Relaxed structures from a DFT study of the aqueous equilibrium [Cu(NH2OH)(H2O)3]⁺ ⇌ [Cu(NH2OH)(OH)] + 2 H2O + H⁺; ligand, in any protonation state: hydroxylamine

They can include metastable forms and fragments. Learned potentials proposed many of the starting structures.

A dissolved species (1 Cu, 7 H, 1 N and 3 O atoms, charge +1, singlet), relaxed in B3LYP-D4 in a continuum of water:
12
pbc="F F F"
Cu -0.237 0.576 0.58
N -0.11 1.331 -1.214
O 0.366 0.43 -2.21
H 0.519 2.142 -1.237
H -1.021 1.669 -1.545
O -0.405 0.107 2.46
O 0.588 -1.528 -0.347
H 0.523 -0.41 -1.718
H -0.663 -0.814 2.635
H -1.009 0.655 2.989
H -0.001 -2.3 -0.343
H 1.451 -1.858 -0.05

A dissolved species (1 Cu, 9 H, 1 N and 4 O atoms, charge +1, singlet), relaxed in B3LYP-D4 in a continuum of water:
15
pbc="F F F"
Cu -0.033 -0.492 0.626
N 1.652 -1.012 -0.27
O 1.764 -0.571 -1.624
H 2.459 -0.612 0.22
H 1.805 -2.026 -0.286
O 0.082 1.749 1.13
O -0.808 0.267 -1.685
O -1.714 -0.687 1.702
H 0.868 -0.21 -1.83
H 0.037 1.924 2.083
H 0.924 2.143 0.851
H -1.438 -0.225 -2.234
H -1.027 1.203 -1.818
H -2.229 -1.495 1.544
H -2.343 0.045 1.591

A dissolved species (1 Cu, 5 H, 1 N and 2 O atoms, charge +1, singlet), relaxed in B3LYP-D4 in a continuum of water:
9
pbc="F F F"
Cu -0.431 0.374 -0.308
N 0.755 -0.952 0.421
O 1.702 -0.393 1.321
H 0.224 -1.676 0.923
H 1.269 -1.43 -0.331
O -1.59 1.726 -1.021
H -2.495 1.743 -0.663
H -1.687 1.735 -1.989
H 2.254 -1.129 1.645

A dissolved species (1 Cu, 9 H, 1 N and 4 O atoms, charge +1, singlet), relaxed in B3LYP-D4 in a continuum of water:
15
pbc="F F F"
Cu 0.405 -0.139 -0.688
N 1.251 1.497 0.032
O 1.061 1.694 1.433
H 0.865 2.333 -0.421
H 2.263 1.532 -0.126
O -1.847 0.337 -0.951
O 0.201 -1.919 -1.583
O -0.112 -0.73 1.718
H 0.619 0.863 1.732
H -2.391 -0.234 -0.384
H -2.049 1.236 -0.649
H -0.54 -1.968 -2.21
H 0.972 -2.252 -2.07
H -1.046 -0.815 1.967
H 0.349 -1.435 2.2

A dissolved species with 12 outer waters (1 Cu, 33 H, 1 N and 16 O atoms, charge +1, singlet), relaxed in B3LYP-D4 in a continuum of water:
51
pbc="F F F"
Cu 0.494 -1.17 0.296
N 1.948 -2.14 -0.696
O 1.804 -2.059 -2.12
H 2.872 -1.739 -0.485
H 2.007 -3.139 -0.478
O 0.535 0.696 1.26
O -0.491 -0.79 -1.97
O -1.245 -1.948 1.252
H 0.914 -1.626 -2.233
H 0.53 0.601 2.25
H 1.386 1.158 1.019
H -1.411 -1.138 -1.943
H -0.564 0.178 -2.137
H -1.519 -2.759 0.755
H -1.989 -1.309 1.121
O 2.799 1.871 0.456
H 2.549 2.142 -0.457
H 3.432 1.13 0.316
O 4.391 -0.304 -0.251
H 4.237 -0.144 -1.217
H 5.353 -0.33 -0.138
O 3.515 0.085 -2.809
H 2.89 -0.665 -2.708
H 2.97 0.89 -2.658
O 0.494 0.337 3.94
H -0.137 0.926 4.382
H 0.097 -0.569 4.01
O -3.222 -0.169 0.606
H -2.742 0.698 0.517
H -3.997 -0.001 1.161
O -2.033 -3.953 -0.411
H -2.714 -4.561 -0.086
H -2.517 -3.283 -0.948
O -0.506 -2.198 3.861
H -0.843 -2.173 2.931
H -1.282 -2.382 4.411
O -1.635 1.984 0.296
H -0.828 1.586 0.716
H -1.81 2.832 0.768
O 2.034 2.372 -2.168
H 1.049 2.287 -2.227
H 2.256 3.206 -2.609
O -0.651 1.94 -2.2
H -1.228 2.354 -2.858
H -1.082 2.083 -1.315
O -3.066 -1.719 -1.634
H -3.761 -1.596 -2.297
H -3.293 -1.127 -0.875
O -2.181 4.378 1.558
H -1.424 4.985 1.545
H -2.388 4.272 2.5

A dissolved species with 12 outer waters (1 Cu, 31 H, 1 N and 15 O atoms, charge +1, singlet), relaxed in B3LYP-D4 in a continuum of water:
48
pbc="F F F"
Cu -0.044 0.921 1.047
N 0.594 1.967 -0.473
O 1.368 1.218 -1.411
H 1.172 2.771 -0.21
H -0.221 2.329 -0.989
O -0.868 0.232 2.646
O 0.919 -1.008 -0.125
H 1.304 0.282 -1.068
H -1.171 -0.729 2.545
H -1.641 0.764 2.979
H 0.147 -1.61 -0.256
H 1.603 -1.497 0.391
O -1.254 -1.075 -4.367
H -0.615 -1.801 -4.299
H -0.722 -0.251 -4.237
O -2.929 1.683 3.568
H -3.543 1.942 2.861
H -2.627 2.524 3.947
O 3.274 0.243 2.684
H 2.55 0.151 3.351
H 2.976 0.948 2.088
O -2.699 -0.708 -2.02
H -2.521 0.252 -1.898
H -2.245 -0.913 -2.873
O -1.394 -2.416 -0.401
H -1.414 -3.265 -0.867
H -1.916 -1.781 -0.966
O 1.023 -2.929 3.423
H 1.69 -2.813 2.712
H 1.093 -2.092 3.93
O -0.014 1.298 -3.828
H 0.605 1.257 -3.066
H 0.416 1.86 -4.515
O -1.453 -2.297 2.364
H -0.579 -2.638 2.677
H -1.459 -2.421 1.387
O 1.094 2.844 -5.826
H 1.972 2.538 -6.105
H 1.232 3.77 -5.57
O -1.97 2.02 -2.049
H -1.377 1.889 -2.827
H -2.638 2.662 -2.335
O 2.837 -2.133 1.448
H 3.127 -1.282 1.87
H 3.636 -2.548 1.088
O 1.19 -0.276 4.4
H 1.094 0.103 5.287
H 0.4 0.019 3.886

A dissolved species (1 Cu, 4 H, 1 N and 2 O atoms, singlet), relaxed in B3LYP-D4 in a continuum of water:
8
pbc="F F F"
Cu -0.243 -0.125 0.877
N 0.322 0.706 -0.769
O 0.875 -0.121 -1.797
H 1.037 1.42 -0.583
H -0.463 1.202 -1.209
O -0.711 -0.9 2.476
H -1.646 -1.153 2.462
H 0.831 -1.029 -1.457

A dissolved species (1 Cu, 6 H, 1 N and 3 O atoms, singlet), relaxed in B3LYP-D4 in a continuum of water:
11
pbc="F F F"
Cu 0.545 0.376 -0.368
N -0.711 1.399 0.691
O -1.829 0.62 1.107
H -1.058 2.213 0.17
H -0.26 1.795 1.525
O 1.87 -0.496 -1.498
O -1.111 -1.535 0.003
H 2.764 -0.116 -1.487
H 1.987 -1.448 -1.338
H -1.485 -0.708 0.515
H -0.711 -2.099 0.68

A dissolved species (1 Cu, 4 H, 1 N and 2 O atoms, singlet), relaxed in B3LYP-D4 in a continuum of water:
8
pbc="F F F"
Cu 0.841 0.634 -0.179
N -0.874 -0.218 0.023
O -0.877 -1.219 1.036
H -1.164 -0.661 -0.859
H -1.6 0.471 0.257
O 2.458 1.499 -0.32
H 2.993 1.091 -1.017
H -1.776 -1.598 1.059

A dissolved species (1 Cu, 4 H, 1 N and 2 O atoms, singlet), relaxed in B3LYP-D4 in a continuum of water:
8
pbc="F F F"
Cu 0.504 -0.922 0.053
N -0.565 0.673 -0.104
O 0.077 1.817 0.449
H -1.47 0.557 0.371
H -0.775 0.874 -1.091
O 1.569 -2.411 0.24
H -0.526 2.572 0.321
H 1.185 -3.16 -0.239

A dissolved species (1 Cu, 6 H, 1 N and 3 O atoms, singlet), relaxed in B3LYP-D4 in a continuum of water:
11
pbc="F F F"
Cu -0.463 -0.598 0.52
N 0.99 0.816 -0.65
O 0.81 2.044 0.057
H 0.766 1.009 -1.631
H 1.993 0.607 -0.623
O -0.401 -2.345 -0.407
O -0.735 0.848 1.752
H -1.158 -2.937 -0.269
H -1.672 1.074 1.837
H -0.29 -2.285 -1.37
H 0.16 1.767 0.783

A dissolved species (1 Cu, 4 H, 1 N and 2 O atoms, singlet), relaxed in B3LYP-D4 in a continuum of water:
8
pbc="F F F"
Cu -0.168 -0.212 0.081
N 1.058 1.172 -0.382
O 2.417 0.863 -0.085
H 0.978 1.397 -1.382
H 0.803 2.047 0.094
O -1.313 -1.679 0.589
H -2.011 -1.46 1.231
H -1.764 -2.128 -0.146

A dissolved species with 12 outer waters (1 Cu, 28 H, 1 N and 14 O atoms, singlet), relaxed in B3LYP-D4 in a continuum of water:
44
pbc="F F F"
Cu 0.263 1.577 0.789
N 1.76 2.368 -0.118
O 2.845 1.486 -0.423
H 2.179 3.137 0.415
H 1.438 2.762 -1.021
O -1.178 0.691 1.544
H -1.466 1.022 2.42
H 2.481 0.557 -0.294
O 1.861 -0.947 -0.265
H 1.258 -1.228 0.463
H 1.292 -1.012 -1.07
O -1.417 1.071 -2.559
H -2.011 1.081 -3.324
H -1.983 0.805 -1.787
O -0.161 -1.747 1.509
H -0.564 -0.827 1.592
H -0.699 -2.17 0.807
O -2.766 0.099 -0.407
H -3.692 0.324 -0.233
H -2.236 0.379 0.415
O -1.737 -2.412 -0.752
H -2.264 -1.58 -0.648
H -2.379 -3.123 -0.897
O 3.001 1.433 -3.276
H 2.803 0.506 -3.547
H 3.085 1.398 -2.3
O 2.376 -1.193 -3.984
H 2.139 -1.286 -4.919
H 1.529 -1.307 -3.491
O -2.006 1.448 4.149
H -1.646 2.299 4.443
H -1.526 0.77 4.687
O 0.142 -1.204 -2.41
H -0.366 -0.367 -2.536
H -0.492 -1.803 -1.956
O 0.682 2.932 -2.835
H -0.062 2.303 -2.721
H 1.442 2.381 -3.133
O -0.727 -0.524 5.578
H 0.178 -0.269 5.815
H -0.625 -1.333 5.013
O -0.558 -2.747 3.993
H 0.196 -3.314 4.214
H -0.389 -2.438 3.063

A dissolved species with 12 outer waters (1 Cu, 30 H, 1 N and 15 O atoms, singlet), relaxed in B3LYP-D4 in a continuum of water:
47
pbc="F F F"
Cu -1.281 -0.145 -0.703
N -0.914 0.104 -2.575
O 0.195 -0.592 -3.146
H -0.727 1.112 -2.739
H -1.729 -0.142 -3.149
O -1.687 -0.316 1.095
H -2.49 0.184 1.346
H 0.45 -1.319 -2.487
O 1.043 -2.357 -1.469
H 1.691 -1.843 -0.928
H 0.491 -2.895 -0.85
O -1.901 2.258 3.911
H -1.663 3.19 3.794
H -1.128 1.747 3.558
O 1.824 2.848 -0.987
H 1.897 2.366 -0.124
H 2.347 3.657 -0.883
O 0.042 0.702 2.781
H -0.598 0.324 2.094
H 0.26 -0.076 3.345
O 2.966 -0.718 -0.399
H 2.973 -0.213 -1.245
H 2.678 -0.05 0.263
O 2.147 1.359 1.276
H 1.376 1.135 1.871
H 2.84 1.701 1.862
O -0.298 2.939 -2.746
H -1.032 3.45 -2.373
H 0.406 2.964 -2.057
O 2.645 0.821 -2.733
H 1.793 0.401 -2.973
H 2.39 1.605 -2.198
O -0.492 -3.974 0.11
H 0.025 -4.733 0.421
H -0.831 -3.535 0.933
O -3.815 1.286 2.165
H -3.182 1.719 2.788
H -4.105 1.995 1.572
O -1.416 -2.603 2.273
H -2.27 -2.915 2.608
H -1.601 -1.712 1.814
O 0.375 -1.708 4.154
H 1.226 -2.144 3.993
H -0.255 -2.131 3.518
O -0.427 -1.58 -5.678
H -0.066 -0.937 -6.307
H -0.174 -1.229 -4.795
